Relaxed point defects in TlNa3I4 (Cmmm)

Each is one defect in a periodic cell, named by the atoms that it adds and removes. Nearby atoms may have rearranged, and its site needn't be the most stable one. Unless it was free, the lattice is the bulk crystal's, which may come from another functional.

One I vacancy (I23Na18Tl6, charge +1), relaxed in r2SCAN+rVV10:
47
Lattice="-6.5727 4.6798 -9.2102 6.5727 4.6798 -9.2102 0 -9.3597 -9.2102" pbc="T T T"
Tl 0.007 0.099 -27.449
Tl 0.001 -0.001 -23.115
I 0.003 -2.413 -20.834
I 0.009 2.508 -20.774
Na -3.291 -2.368 -20.745
Na 3.306 -2.363 -20.741
I 0.006 7.05 -20.532
I -3.178 -4.669 -18.414
I 3.188 -4.669 -18.416
I -3.441 -0.095 -18.378
I 3.459 -0.097 -18.374
Tl 0.01 0.025 -18.44
Na 0.003 4.658 -18.432
I 0.002 -2.522 -16.145
Na -3.049 -2.375 -16.11
Na 3.056 -2.376 -16.106
Na -3.283 2.329 -16.123
Na 3.29 2.327 -16.124
I 0.006 2.517 -16.144
I -0.002 6.816 -16.122
I -3.452 -0.067 -13.862
I 3.46 -0.066 -13.859
Tl 0.005 0.062 -13.855
I -3.175 -4.684 -13.823
Na 0 -4.71 -13.816
I 3.175 -4.69 -13.826
I -3.166 4.648 -13.813
Na 0.004 4.65 -13.822
I 3.177 4.652 -13.814
Na -6.568 0.222 -13.587
I 0.002 -2.458 -11.602
I 0.006 -6.894 -11.492
Na -3.285 -2.356 -11.52
Na 3.289 -2.354 -11.518
Na -3.244 2.343 -11.499
Na 3.26 2.337 -11.506
I 0.005 2.493 -11.494
Na 0.008 -4.539 -9.384
Na 0.005 4.672 -9.255
I -3.4 -0.023 -9.243
Tl 0.003 -0.028 -9.18
I 3.407 -0.022 -9.241
I 0 -2.639 -6.906
Na -3.275 2.31 -6.921
Na 3.275 2.309 -6.924
I 0.003 2.517 -6.926
Tl 0.004 0.004 -4.665

One I vacancy (I23Na18Tl6, charge -1), relaxed in r2SCAN+rVV10:
47
Lattice="-6.5727 4.6798 -9.2102 6.5727 4.6798 -9.2102 0 -9.3597 -9.2102" pbc="T T T"
Tl 0 0.449 -23.481
Na 0.009 4.526 -23.119
I 0.007 6.795 -20.796
I 0.001 -2.509 -20.736
Na -3.233 -2.352 -20.732
Na 3.237 -2.354 -20.734
I 0.014 2.514 -20.691
Tl 0.007 -0.047 -18.458
Na 0 -4.655 -18.432
I -3.401 -0.021 -18.409
I 3.43 -0.029 -18.403
Na 0.013 4.733 -18.439
I 0 -2.521 -16.105
Na -3.524 -2.432 -16.128
Na 3.496 -2.43 -16.128
Na -3.267 2.311 -16.122
Na 3.284 2.322 -16.125
I 0.01 2.522 -16.117
I 0.003 6.896 -16.132
I -3.164 -4.705 -13.798
Na -0.001 -4.688 -13.814
I 3.164 -4.701 -13.81
I -3.394 -0.025 -13.825
Tl 0.005 -0.045 -13.821
I 3.411 -0.034 -13.83
I -3.164 4.664 -13.844
Na 0.005 4.734 -13.829
I 3.17 4.666 -13.844
I 0.011 -6.839 -11.541
I 0.003 -2.548 -11.477
Na -3.293 -2.371 -11.523
Na 3.307 -2.38 -11.522
Na -3.351 2.359 -11.491
Na 3.35 2.355 -11.497
I 0 2.51 -11.535
I -3.398 -0.022 -9.202
Tl 0.004 -0.011 -9.224
I 3.415 -0.024 -9.202
I -3.164 4.661 -9.223
I 3.166 4.657 -9.228
Na 0.024 -4.896 -9.077
Tl -0.002 -8.925 -8.8
I 0.004 -2.579 -6.921
Na -3.312 2.371 -6.909
Na 3.31 2.376 -6.918
I 0 2.495 -6.914
Tl 0.004 -0.026 -4.543

One Na vacancy (I24Na17Tl6, charge -1), relaxed in r2SCAN+rVV10:
47
Lattice="-6.5727 4.6798 -9.2102 6.5727 4.6798 -9.2102 0 -9.3597 -9.2102" pbc="T T T"
Tl 0.065 0.043 -23.071
I 0 -2.509 -20.742
Na -3.268 -2.338 -20.651
Na 3.29 -2.329 -20.712
I 0.011 2.507 -20.723
I -0.04 6.862 -20.712
I -3.409 0.106 -18.509
Na -0.013 -4.657 -18.415
Tl -6.516 -4.632 -18.383
Tl -0.047 -0.046 -18.393
I 3.389 0.04 -18.435
Na 0.002 4.669 -18.432
I 0.159 -2.525 -16.121
Na 3.285 -2.341 -16.117
I 6.415 -2.154 -16.12
Na -3.285 2.261 -16.132
Na 3.285 2.326 -16.126
I 0.006 2.517 -16.122
I 0 6.839 -16.126
Tl -0.055 -0.044 -13.861
I -3.163 4.7 -13.857
Na -0.014 -4.651 -13.833
I 3.193 -4.72 -13.804
Na -6.56 -0.018 -13.832
I 3.377 0.026 -13.784
Na 0.003 4.675 -13.809
I 3.177 4.673 -13.836
I -3.148 -4.788 -13.736
I -3.41 0.116 -13.732
Na -3.291 -2.331 -11.596
I 0.026 -6.85 -11.514
I -0.018 -2.506 -11.517
Na 3.292 -2.35 -11.536
Na -3.286 2.339 -11.51
Na 3.288 2.34 -11.51
I 0.043 2.5 -11.531
I -3.162 4.572 -9.303
I 3.198 4.66 -9.255
Na 0.026 -4.711 -9.197
I -3.403 -0.021 -9.177
Tl -0.004 0.004 -9.229
I 3.4 0.005 -9.198
I -0.012 -2.498 -6.913
Na -3.287 2.419 -6.905
Na 3.292 2.362 -6.909
I 0.017 2.499 -6.913
Tl 0.011 0 -4.597

One Tl vacancy (I24Na18Tl5, charge -1), relaxed in r2SCAN+rVV10:
47
Lattice="-6.5727 4.6798 -9.2102 6.5727 4.6798 -9.2102 0 -9.3597 -9.2102" pbc="T T T"
Tl 0.003 -0.001 -23.112
Na 0.002 4.67 -23.027
I 0.004 -2.504 -20.735
Na -3.344 -2.408 -20.67
Na 3.352 -2.398 -20.678
I 0.004 2.496 -20.705
I -0.002 6.878 -20.717
I -3.395 0.018 -18.421
Tl 0.003 -0.027 -18.424
I 3.399 0.014 -18.421
Na 0.001 4.74 -18.44
Na -3.349 -2.4 -16.172
Na 3.363 -2.402 -16.172
I -0.004 6.895 -16.177
I 0.005 -2.518 -16.095
Na -3.288 2.347 -16.121
Na 3.287 2.342 -16.12
I 0.001 2.516 -16.135
Na 0.004 4.733 -13.866
I -3.161 -4.685 -13.799
Na 0.005 -4.732 -13.774
I 3.167 -4.687 -13.797
I -3.389 0.002 -13.825
Tl 0.005 0 -13.82
I 3.395 -0.007 -13.821
I -3.165 4.684 -13.846
I 3.171 4.684 -13.849
I 0.006 -6.893 -11.467
I 0 -2.514 -11.505
Na -3.292 -2.353 -11.526
Na 3.293 -2.353 -11.527
Na -3.356 2.407 -11.473
Na 3.353 2.396 -11.471
I 0.002 2.52 -11.543
Na 0.004 -4.734 -9.203
I -3.4 -0.013 -9.226
Tl 0 0.03 -9.217
I 3.398 -0.02 -9.22
I -3.209 4.681 -9.215
Na 0 4.676 -9.205
I 3.219 4.679 -9.222
Na -3.354 2.405 -6.971
Na 3.345 2.404 -6.97
I 0.008 -6.881 -6.937
I 0.001 -2.498 -6.93
I 0.002 2.5 -6.906
Tl 0.002 0.004 -4.533

One interstitial I atom (I25Na18Tl6, charge +1), relaxed in r2SCAN+rVV10:
49
Lattice="-6.5727 4.6798 -9.2102 6.5727 4.6798 -9.2102 0 -9.3597 -9.2102" pbc="T T T"
Tl 0.005 0.158 -23.213
I -0.007 -2.312 -20.981
Na -3.275 -2.07 -20.963
Na 3.342 -2.244 -20.753
I -0.026 2.458 -20.781
I 0.005 6.612 -20.486
Na 0.254 -4.274 -18.819
I -3.29 -4.45 -18.75
I -3.409 0.036 -18.47
Tl -0.013 0.033 -18.454
Tl 6.511 -4.653 -18.416
I 3.399 -0.002 -18.441
Na -0.062 4.452 -18.353
I 0.01 -2.498 -16.175
Na 3.301 -2.235 -16.152
I -0.036 6.792 -16.155
Na -3.278 -2.208 -16.111
Na 3.259 2.242 -16.096
Na -3.348 2.321 -16.118
I -0.059 2.446 -16.059
I 3.177 -4.53 -13.93
I -3.177 -4.667 -13.825
Na -0.009 -4.605 -13.786
I -3.417 0.011 -13.807
Tl 0.002 -0.028 -13.808
I 3.408 -0.002 -13.799
Na 6.569 -0.006 -13.817
I -3.289 4.744 -13.838
Na -0.131 4.655 -13.829
I 3.089 4.521 -13.634
I -0.054 2.538 -11.567
I 0.024 -6.823 -11.507
I -0.029 -2.484 -11.485
Na -3.339 -2.364 -11.524
Na 3.282 -2.318 -11.52
Na -3.297 2.2 -11.52
Na 3.221 2.182 -11.427
Na -0.005 -4.614 -9.243
I 3.355 -0.065 -9.188
Tl -0.064 -0.035 -9.233
I 3.199 4.687 -9.229
I -3.478 -0.132 -9.146
I -1.358 3.268 -7.901
I 0.032 -6.739 -7.016
Na 3.564 2.418 -7.028
I -0.039 -2.455 -6.867
Na -3.68 1.901 -6.556
I 0.634 1.983 -6.38
Tl -0.147 -0.358 -4.187

One interstitial I atom (I25Na18Tl6, charge -1), loosely relaxed in r2SCAN+rVV10:
49
Lattice="-6.5727 4.6798 -9.2102 6.5727 4.6798 -9.2102 0 -9.3597 -9.2102" pbc="T T T"
Tl 0.127 -0.023 -22.933
Na 3.156 -2.259 -21.09
I -0.1 2.567 -20.755
I -0.03 6.823 -20.7
I 0.071 -2.627 -20.639
Na -3.1 -2.391 -20.648
I 3.191 1.279 -18.569
I -3.173 -4.603 -18.405
Tl 6.321 -4.57 -18.385
I 4.11 -2.152 -18.365
I -3.347 -0.035 -18.427
Tl 0.173 0.049 -18.43
Na 0.032 4.687 -18.381
I 0.091 -2.615 -16.17
Na -3.078 -2.288 -16.193
Na -3.297 2.283 -16.194
I -0.039 2.536 -16.088
Na 3.306 2.64 -15.997
I -0.025 6.856 -16.046
I -6.094 -2.247 -15.861
Na 3.181 -2.503 -15.684
Tl 0.032 -0.038 -13.897
I 3.431 0.002 -13.914
I -3.339 0.204 -13.864
I 3.318 -4.802 -13.773
Na 0.128 -4.74 -13.848
I -3.029 -4.589 -13.813
Na -6.533 0.034 -13.826
I -3.164 4.599 -13.79
Na -0.008 4.66 -13.801
I 3.163 4.684 -13.735
Na -3.317 -2.01 -11.886
I 0.423 -6.936 -11.713
I 0.107 -2.54 -11.593
Na 3.278 2.05 -11.579
I -0.09 2.401 -11.621
Na 3.296 -2.443 -11.49
Na -3.332 2.47 -11.467
Na -0.113 -4.802 -9.257
I 3.408 -0.278 -9.218
Tl -0.043 -0.034 -9.231
I -3.416 0.455 -9.15
I 2.994 3.763 -9.16
Na 0.017 4.484 -9.208
I 0.022 -2.587 -6.966
Na -3.341 2.534 -6.886
Na 3.278 2.07 -6.765
I -0.138 2.398 -6.829
Tl 0.011 -0.104 -4.596

One interstitial Na atom (I24Na19Tl6, charge +1), relaxed in r2SCAN+rVV10:
49
Lattice="-6.5727 4.6798 -9.2102 6.5727 4.6798 -9.2102 0 -9.3597 -9.2102" pbc="T T T"
Tl 0.034 -0.042 -23.049
I -0.007 -2.547 -20.752
I -0.033 2.529 -20.771
Na -3.316 -2.411 -20.721
Na 3.295 -2.358 -20.738
I -0.018 6.858 -20.749
Tl -0.189 0 -18.737
Na 0.02 4.704 -18.456
I -3.164 -4.661 -18.406
Na 0.002 -4.668 -18.399
I -3.432 -0.007 -18.424
I 3.401 0.002 -18.425
Na 3.572 -2.718 -16.101
I 0.007 -2.502 -16.093
Na -3.276 -2.363 -16.112
Na 1.556 -0.008 -16.118
Na -3.275 2.365 -16.127
I 0.015 2.5 -16.139
Na 3.552 2.722 -16.144
I -0.003 6.829 -16.131
I -3.159 -4.667 -13.799
Na 0.013 -4.716 -13.794
I 3.179 -4.738 -13.758
I -3.422 0.014 -13.819
I 3.392 -0.008 -13.818
I -3.153 4.663 -13.829
Na 0.005 4.665 -13.843
I 3.173 4.715 -13.799
Tl -0.197 -0.003 -13.502
I -0.011 -6.86 -11.491
I -0.043 -2.536 -11.477
Na -3.335 -2.326 -11.531
Na 3.232 -2.348 -11.51
Na -3.316 2.41 -11.514
Na 3.291 2.352 -11.509
I -0.001 2.538 -11.5
I -3.396 0.058 -9.277
Na -0.018 -4.719 -9.184
Tl 0.034 0.039 -9.19
I 3.42 -0.013 -9.228
Tl -6.551 4.649 -9.24
I 3.171 4.645 -9.238
I 0.068 -6.86 -6.896
I 0.052 -2.497 -6.922
Na 3.284 2.308 -6.906
Na -3.286 2.372 -6.918
I 0.008 2.525 -6.901
Na -0.016 -4.643 -4.634
Tl 0.023 0.028 -4.583

One interstitial Tl atom (I24Na18Tl7, charge +3), relaxed in r2SCAN+rVV10:
49
Lattice="-6.5727 4.6798 -9.2102 6.5727 4.6798 -9.2102 0 -9.3597 -9.2102" pbc="T T T"
Tl 0.041 -0.2 -23.242
I -0.102 2.453 -20.963
Na -3.339 -2.462 -20.666
I 0.038 -2.485 -20.704
Na 3.338 -2.428 -20.718
Tl -0.304 0.066 -18.893
Na 0.021 4.735 -18.801
I -3.113 -4.67 -18.381
I -3.424 -0.024 -18.338
I 3.352 0.055 -18.328
Tl 0.053 9.189 -18.344
Tl 1.33 -0.01 -16.168
Na -3.342 2.451 -16.172
I 0.217 2.69 -16.169
Na 3.627 2.82 -16.226
I -0.015 6.5 -16.209
I 0.226 -2.7 -16.057
Na -3.329 -2.453 -16.063
I -6.499 -2.206 -16.104
Na 3.63 -2.83 -16.012
I 3.329 -0.037 -13.962
I -3.42 0.032 -13.899
I -3.133 4.675 -13.86
I 3.182 4.737 -13.807
I -3.143 -4.651 -13.669
Na 0.01 4.702 -13.675
I 3.196 -4.782 -13.627
Na 0.023 -4.739 -13.424
Tl -0.281 -0.082 -13.373
Na -3.403 -2.228 -11.572
Na -3.347 2.458 -11.571
Na 3.156 -2.407 -11.452
Na 3.318 2.426 -11.518
I 0.018 2.479 -11.536
I -0.017 -6.985 -11.329
I -0.116 -2.459 -11.272
I 3.43 -0.02 -9.354
I -3.386 0.121 -9.377
Na 0.04 4.649 -9.346
I 3.209 4.623 -9.215
Na 0.02 -4.758 -9.108
Tl 0.043 0.199 -8.998
I 0.062 -2.493 -6.942
Na 3.279 2.305 -6.915
Na -3.295 2.398 -6.887
I 0.001 2.865 -6.807
Na 0.02 -4.626 -4.728
Tl 0.026 0.145 -4.707
I -0.041 -2.403 -2.505

One interstitial Tl atom (I24Na18Tl7, charge +1), relaxed in r2SCAN+rVV10:
49
Lattice="-6.5727 4.6798 -9.2102 6.5727 4.6798 -9.2102 0 -9.3597 -9.2102" pbc="T T T"
Tl 0.01 -0.027 -23.031
Na 3.321 -2.388 -20.785
I -0.016 -2.54 -20.725
Na -3.316 -2.412 -20.722
I 0.011 2.523 -20.736
I 0.022 6.888 -20.744
Tl -0.183 0.007 -18.744
I 3.555 0 -18.668
Na 0 4.752 -18.471
I -3.394 -0.01 -18.419
Na 3.559 2.737 -16.165
I -0.166 -2.666 -16.101
Na 3.58 -2.718 -16.095
Na -3.318 -2.406 -16.121
Tl 1.612 -0.004 -16.12
Na -3.318 2.401 -16.119
I -0.154 2.658 -16.148
I -0.015 6.875 -16.125
Na -0.008 -4.758 -13.775
I -3.198 -4.711 -13.82
I 3.157 -4.717 -13.758
Na -6.501 0.027 -13.816
I -3.37 0.013 -13.834
I -3.186 4.688 -13.805
Na -0.025 4.716 -13.828
I 3.141 4.697 -13.804
I 3.542 0.003 -13.564
Tl -0.168 -0.022 -13.497
Na -3.313 -2.323 -11.58
I 0.027 -6.885 -11.498
I -0.022 -2.527 -11.5
Na 3.257 -2.353 -11.457
Na -3.316 2.402 -11.517
Na 3.322 2.391 -11.453
I -0.007 2.53 -11.525
I -3.408 0.053 -9.272
Na 0.066 -4.709 -9.207
Tl 0.019 0.026 -9.202
I 3.387 0.02 -9.208
Na -0.03 4.633 -9.204
Tl -6.563 4.657 -9.229
I -3.202 4.671 -9.226
I 3.15 4.665 -9.23
I 0.056 -6.84 -6.897
I 0.042 -2.525 -6.924
Na 3.27 2.302 -6.893
Na -3.302 2.379 -6.928
I -0.007 2.481 -6.906
Tl 0.014 0.019 -4.6
